Relaxed structures: P31c Si3N4(10-10) on Pnma CaSnO3(100)

1 cell of Si3N4(10-10) on 1 of CaSnO3(100), with [0001] along [001]; the film is strained by +1.8% and −1.8% in the plane and +0.0% along its normal. The learned potential PET-MAD placed the film on the substrate, for up to three pairs of terminations. DFT then relaxed up to 6 Å on each side of the interface, with the rest of the substrate held and the rest of the film rigid, and the same atoms of each slab alone.

The interface (14 Ca, 48 N, 42 O, 36 Si and 14 Sn atoms), relaxed in r2SCAN+rVV10:
154
Lattice="5.5101 0 0 0 7.8854 0 0 0 53.76" pbc="T T F"
O 3.823 0.141 7.007
O 3.823 3.803 7.006
Ca 2.985 5.915 7.642
O 0.665 1.971 7.665
Ca 2.873 1.973 8.027
Sn 5.473 0.09 8.051
Sn 5.473 3.852 8.05
O 5.249 5.913 8.092
O 1.73 4.329 8.995
O 1.729 7.498 8.996
O 4.532 0.382 9.807
O 4.531 3.558 9.805
O 2.195 1.971 10.517
Ca 0.1 5.914 10.494
Sn 2.762 0.019 10.766
Sn 2.761 3.922 10.766
O 3.309 5.913 10.931
Ca 5.467 1.971 11.161
O 1.115 4.371 11.937
O 1.115 7.458 11.937
O 3.842 0.425 12.49
O 3.842 3.517 12.49
Ca 2.678 5.914 13.325
O 0.57 1.971 13.414
Sn 0 0 13.632
Sn 0 3.943 13.632
O 4.94 5.914 13.849
Ca 2.832 1.971 13.938
O 1.668 4.368 14.773
O 1.668 7.46 14.773
O 4.423 0.425 15.332
O 4.423 3.517 15.332
Ca 0.077 5.914 16.167
O 2.185 1.971 16.255
Sn 2.755 0 16.473
Sn 2.755 3.943 16.473
O 3.325 5.914 16.69
Ca 5.433 1.971 16.779
O 1.087 4.368 17.614
O 1.087 7.46 17.614
O 3.842 0.425 18.173
O 3.842 3.517 18.173
Ca 2.678 5.914 19.008
O 0.57 1.971 19.097
Sn 0 0 19.314
Sn 0 3.943 19.314
O 4.94 5.914 19.532
Ca 2.832 1.971 19.62
O 1.668 4.368 20.455
O 1.668 7.46 20.455
O 4.429 0.447 20.978
O 4.396 3.529 20.987
Ca 0.076 5.901 21.862
O 2.24 1.961 21.972
Sn 2.798 7.861 22.128
Sn 2.741 3.95 22.172
Ca 5.45 2.028 22.349
O 3.324 5.899 22.265
O 1.06 4.404 23.356
O 1.179 7.397 23.365
O 3.936 0.232 23.79
O 3.847 3.687 23.884
O 0.547 1.984 24.467
Ca 2.511 5.854 24.553
Sn 0.156 0.118 25.013
Ca 2.823 1.843 25.077
Sn 5.499 3.833 25.187
O 0.118 5.949 25.778
O 1.716 3.535 26.163
O 1.707 0.385 26.476
N 4.459 0.258 26.606
N 3.177 5.646 26.608
N 4.274 3.052 26.69
Si 2.913 4.1 27.115
Si 4.495 6.489 27.067
Si 4.532 1.618 27.641
Si 1.776 0.565 28.118
N 0.408 1.509 28.628
N 3.124 1.526 28.616
N 2.607 4.192 28.785
N 4.552 6.331 28.787
N 1.74 6.977 29.068
Si 2.977 5.786 29.363
Si 2.929 2.814 29.767
Si 0.247 6.761 29.942
Si 0.191 1.83 30.323
N 4.458 3.011 30.585
N 1.694 2.475 30.904
N 5.407 0.241 30.956
N 3.212 5.441 31.059
N 0.454 5.466 31.084
Si 4.6 4.501 31.487
Si 1.85 5.536 32.095
Si 0.216 0.032 32.65
Si 1.837 2.545 32.621
N 1.727 7.082 32.892
N 0.438 1.687 33.173
N 3.195 1.685 33.22
N 1.841 4.186 33.197
N 4.594 4.185 33.197
N 4.481 7.082 33.511
Si 2.972 0.034 33.752
Si 4.59 2.545 33.777
Si 4.588 5.529 34.303
Si 1.835 4.49 34.902
N 0.435 5.409 35.334
N 3.182 5.471 35.303
N 2.647 0.248 35.436
N 4.474 2.469 35.509
N 1.724 3.012 35.814
Si 2.96 1.829 36.083
Si 2.961 6.763 36.453
Si 0.209 2.825 36.654
Si 0.202 5.771 37.02
N 4.477 6.955 37.291
N 1.715 6.411 37.599
N 5.402 4.194 37.675
N 0.431 1.528 37.797
N 3.192 1.466 37.769
Si 4.593 0.548 38.201
Si 1.834 1.588 38.801
Si 1.837 6.488 39.33
Si 0.216 3.974 39.358
N 1.727 3.139 39.6
N 1.841 0.243 39.906
N 4.594 0.242 39.906
N 0.438 5.63 39.882
N 3.195 5.628 39.928
N 4.481 3.139 40.22
Si 2.972 3.977 40.461
Si 4.59 6.488 40.486
Si 4.588 1.586 41.012
Si 1.783 0.529 41.62
N 3.151 1.518 41.974
N 0.393 1.45 42.079
N 2.649 4.218 42.122
N 4.477 6.463 42.225
N 1.636 6.936 42.515
Si 2.939 5.836 42.721
Si 2.95 2.819 43.08
Si 0.172 6.69 43.502
Si 0.19 1.82 43.763
N 4.42 2.974 44.011
N 1.724 2.486 44.214
N 3.179 5.661 44.366
N 0.055 0.249 44.546
N 0.351 5.298 44.674
Si 4.305 4.484 44.902
Si 1.936 5.509 45.577
Si 2.049 2.702 45.878
Si 0.927 0.22 46.082
N 2.956 4.086 46.177
N 1.726 6.792 46.584
N 1.142 1.719 46.778

The strained slab of P31c Si3N4(10-10) alone (48 N and 36 Si atoms), relaxed in r2SCAN+rVV10:
84
Lattice="5.5101 0 0 0 7.8854 0 0 0 33.6" pbc="T T F"
N 3.9 5.649 6.568
N 4.426 2.833 6.751
N 0.172 0.157 7.183
Si 3.677 4.161 7.274
Si 4.785 6.65 7.471
Si 4.663 1.572 7.78
Si 1.516 0.546 8.44
N 3.075 1.359 8.68
N 2.796 4.198 8.799
N 0.398 1.732 8.986
N 4.437 6.447 9.133
N 1.625 6.912 9.326
Si 2.911 5.767 9.591
Si 2.898 2.753 9.847
Si 0.159 6.772 10.269
Si 0.158 1.903 10.634
N 4.362 3 10.835
N 1.699 2.53 11.126
N 5.394 0.284 11.231
N 3.106 5.397 11.275
N 0.355 5.47 11.375
Si 4.498 4.479 11.731
Si 1.784 5.532 12.347
Si 0.199 0.038 12.898
Si 1.82 2.552 12.869
N 1.71 7.088 13.14
N 0.421 1.694 13.421
N 1.824 4.193 13.445
N 4.577 4.191 13.445
N 3.178 1.692 13.468
N 4.465 7.089 13.759
Si 2.955 0.041 14
Si 4.573 2.552 14.025
Si 4.571 5.535 14.551
Si 1.818 4.497 15.15
N 0.418 5.415 15.582
N 3.165 5.478 15.552
N 2.63 0.255 15.684
N 4.457 2.476 15.757
N 1.708 3.018 16.062
Si 2.943 1.835 16.331
Si 2.944 6.77 16.701
Si 0.192 2.832 16.902
Si 0.185 5.778 17.268
N 4.46 6.962 17.539
N 1.698 6.418 17.847
N 5.386 4.201 17.923
N 0.414 1.534 18.046
N 3.175 1.473 18.017
Si 4.576 0.555 18.449
Si 1.817 1.595 19.05
Si 0.199 3.981 19.607
Si 1.82 6.495 19.578
N 1.71 3.146 19.849
N 0.421 5.636 20.13
N 4.577 0.249 20.154
N 1.824 0.25 20.154
N 3.178 5.634 20.177
N 4.465 3.146 20.468
Si 2.955 3.983 20.709
Si 4.573 6.495 20.734
Si 4.571 1.593 21.26
Si 1.766 0.535 21.868
N 3.134 1.524 22.222
N 0.376 1.457 22.327
N 2.632 4.225 22.37
N 4.46 6.47 22.473
N 1.619 6.943 22.763
Si 2.922 5.843 22.969
Si 2.933 2.826 23.328
Si 0.155 6.696 23.75
Si 0.173 1.826 24.011
N 4.403 2.981 24.259
N 1.707 2.493 24.462
N 3.162 5.668 24.614
N 0.038 0.256 24.794
N 0.334 5.305 24.922
Si 4.288 4.491 25.15
Si 1.919 5.516 25.826
Si 2.032 2.709 26.126
Si 0.91 0.227 26.33
N 2.939 4.093 26.425
N 1.709 6.799 26.832
N 1.125 1.725 27.026

The interface (14 Ca, 48 N, 42 O, 36 Si and 14 Sn atoms), relaxed in r2SCAN+rVV10:
154
Lattice="5.5101 0 0 0 7.8854 0 0 0 53.76" pbc="T T F"
O 3.823 0.141 7.157
O 3.823 3.803 7.157
O 0.665 1.971 7.816
Ca 2.985 5.915 7.793
Sn 5.473 0.09 8.201
Ca 2.873 1.973 8.177
Sn 5.473 3.852 8.201
O 5.249 5.913 8.243
O 1.73 4.329 9.145
O 1.729 7.498 9.146
O 4.532 0.382 9.958
O 4.531 3.558 9.956
Ca 0.1 5.914 10.645
O 2.195 1.971 10.668
Sn 2.762 0.019 10.916
Sn 2.761 3.922 10.917
O 3.309 5.913 11.082
Ca 5.467 1.971 11.311
O 1.115 4.371 12.087
O 1.115 7.458 12.088
O 3.842 0.425 12.641
O 3.842 3.517 12.641
Ca 2.678 5.914 13.476
O 0.57 1.971 13.564
Sn 0 0 13.782
Sn 0 3.943 13.782
O 4.94 5.914 14
Ca 2.832 1.971 14.088
O 1.668 4.368 14.923
O 1.668 7.46 14.923
O 4.423 0.425 15.482
O 4.423 3.517 15.482
Ca 0.077 5.914 16.317
O 2.185 1.971 16.406
Sn 2.755 0 16.623
Sn 2.755 3.943 16.623
O 3.325 5.914 16.841
Ca 5.433 1.971 16.93
O 1.087 4.368 17.765
O 1.087 7.46 17.765
O 3.842 0.425 18.324
O 3.842 3.517 18.324
O 0.57 1.971 19.247
Ca 2.678 5.914 19.159
Sn 0 0 19.465
Sn 0 3.943 19.465
O 4.94 5.914 19.682
Ca 2.832 1.971 19.771
O 1.668 4.368 20.606
O 1.668 7.46 20.606
O 4.422 3.496 21.139
O 4.441 0.382 21.269
Ca 0.114 5.919 22.004
O 2.168 1.973 22.053
Sn 2.79 3.919 22.332
Sn 2.706 7.883 22.25
O 3.401 5.929 22.657
Ca 0.019 1.705 22.868
O 1.123 7.537 23.346
O 1.098 4.4 23.514
O 3.931 3.203 23.84
Ca 2.492 6.315 24.838
Sn 5.366 3.879 25.028
O 3.537 0.399 25.198
O 0.425 1.971 25.363
O 0.558 6.691 25.945
O 3.956 4.915 25.991
Sn 5.087 0.461 26.444
O 1.239 4.324 26.416
Ca 2.409 2.216 26.617
Si 0.97 5.725 27.229
Si 3.728 5.015 27.647
N 2.484 6.221 27.812
N 1.114 0.722 28.14
N 3.977 0.686 28.202
N 3.377 3.507 28.209
N 5.179 5.719 28.269
Si 2.534 7.744 28.661
Si 5.332 0.891 29.289
Si 3.7 3.285 29.842
Si 5.29 5.802 29.983
N 5.213 2.434 30.098
N 2.561 7.451 30.393
N 1.169 4.941 30.479
N 3.92 4.916 30.508
N 5.327 7.462 30.461
N 2.45 2.437 30.709
Si 0.945 3.273 30.977
Si 2.56 5.805 31.028
Si 2.558 0.904 31.52
Si 5.319 7.78 32.155
N 1.162 0.862 32.548
N 3.908 0.793 32.572
N 0.624 3.519 32.664
N 2.426 5.775 32.755
N 5.199 6.288 33.049
Si 0.924 5.105 33.318
Si 0.925 2.154 33.688
Si 3.683 6.102 33.888
Si 3.677 1.163 34.254
N 2.441 2.347 34.526
N 5.189 1.803 34.834
N 3.367 7.471 34.909
N 1.156 4.743 35.004
N 3.905 4.804 35.032
Si 2.558 3.825 35.435
Si 5.308 4.865 36.036
Si 5.311 1.879 36.564
Si 3.691 7.251 36.593
N 5.202 6.416 36.835
N 3.912 1.021 37.117
N 2.558 3.519 37.141
N 5.315 3.52 37.14
N 1.159 1.019 37.163
N 2.446 6.416 37.454
Si 2.554 1.879 37.72
Si 0.936 7.253 37.695
Si 2.552 4.863 38.246
Si 5.309 3.824 38.845
N 1.146 4.805 39.247
N 3.909 4.743 39.277
N 0.611 7.468 39.379
N 2.438 1.803 39.452
N 5.199 2.346 39.758
Si 0.924 1.163 40.026
Si 0.925 6.097 40.397
Si 3.683 2.159 40.597
Si 3.677 5.106 40.963
N 2.441 6.289 41.234
N 5.189 5.745 41.543
N 3.367 3.528 41.618
N 1.149 0.826 41.704
N 3.91 0.858 41.688
Si 2.552 7.797 42.102
Si 5.283 0.934 42.725
Si 5.269 5.838 43.255
Si 3.661 3.296 43.351
N 5.139 2.39 43.656
N 3.86 4.986 43.779
N 2.57 7.504 43.784
N 5.263 7.475 43.791
N 1.029 5.128 44.117
N 2.458 2.497 44.287
Si 2.519 5.874 44.278
Si 2.573 0.918 44.95
Si 0.785 2.636 44.995
Si 5.365 7.876 45.465
N 1.078 1.042 45.733
Si 0.763 5.07 45.92
N 3.779 0.436 46.085
N 2.382 5.8 46.095
N 0.32 3.571 46.275
N 5.275 6.383 46.416
Si 3.644 6.709 46.579

The strained slab of P31c Si3N4(10-10) alone (48 N and 36 Si atoms), relaxed in r2SCAN+rVV10:
84
Lattice="5.5101 0 0 0 7.8854 0 0 0 32" pbc="T T F"
Si 0.918 6.681 6.547
N 2.545 6.36 6.712
N 3.116 3.556 6.843
N 1.049 0.41 7.046
N 5.169 5.777 7.032
Si 3.555 5.055 7.214
N 3.859 1.021 7.396
Si 2.634 7.855 7.664
Si 3.568 2.618 8.126
Si 5.356 0.9 8.181
N 5.237 2.484 8.834
Si 5.311 5.865 8.848
N 3.812 5.12 9.01
N 2.53 7.461 9.345
N 1.133 4.973 9.355
N 5.35 7.494 9.356
N 2.404 2.366 9.453
Si 0.936 3.282 9.766
Si 2.539 5.824 9.884
Si 2.547 0.925 10.408
Si 5.325 7.794 11.037
N 3.92 0.819 11.436
N 1.176 0.848 11.45
N 0.658 3.51 11.49
N 2.47 5.723 11.602
N 5.213 6.286 11.907
Si 0.939 5.103 12.176
Si 0.939 2.152 12.546
Si 3.698 6.099 12.746
Si 3.691 1.16 13.112
N 2.456 2.344 13.384
N 5.204 1.8 13.692
N 3.381 7.468 13.767
N 1.171 4.74 13.862
N 3.92 4.802 13.89
Si 2.572 3.823 14.294
Si 5.323 4.862 14.894
Si 5.326 1.877 15.422
Si 3.705 7.248 15.451
N 5.216 6.413 15.693
N 1.173 1.016 16.021
N 3.927 1.018 15.975
N 2.573 3.516 15.999
N 5.33 3.518 15.998
N 2.46 6.413 16.312
Si 2.568 1.877 16.578
Si 0.95 7.251 16.553
Si 2.566 4.86 17.104
Si 5.324 3.821 17.703
N 3.924 4.74 18.135
N 1.161 4.802 18.105
N 0.626 7.465 18.238
N 2.452 1.801 18.311
N 5.213 2.343 18.616
Si 0.939 1.16 18.885
Si 0.939 6.094 19.255
Si 3.698 2.157 19.455
Si 3.691 5.103 19.821
N 2.456 6.287 20.093
N 5.204 5.743 20.401
N 3.925 0.855 20.546
N 3.381 3.525 20.476
N 1.163 0.824 20.562
Si 2.567 7.795 20.961
Si 5.298 0.932 21.583
Si 5.283 5.836 22.113
Si 3.676 3.294 22.21
N 5.154 2.388 22.514
N 3.874 4.983 22.637
N 2.585 7.502 22.643
N 5.277 7.472 22.649
N 1.043 5.126 22.976
N 2.472 2.494 23.146
Si 2.533 5.871 23.137
Si 2.587 0.915 23.808
Si 0.8 2.633 23.853
Si 5.38 7.873 24.323
N 1.093 1.04 24.591
Si 0.778 5.067 24.779
N 3.794 0.434 24.943
N 2.396 5.797 24.953
N 0.334 3.569 25.133
N 5.289 6.38 25.274
Si 3.658 6.706 25.437
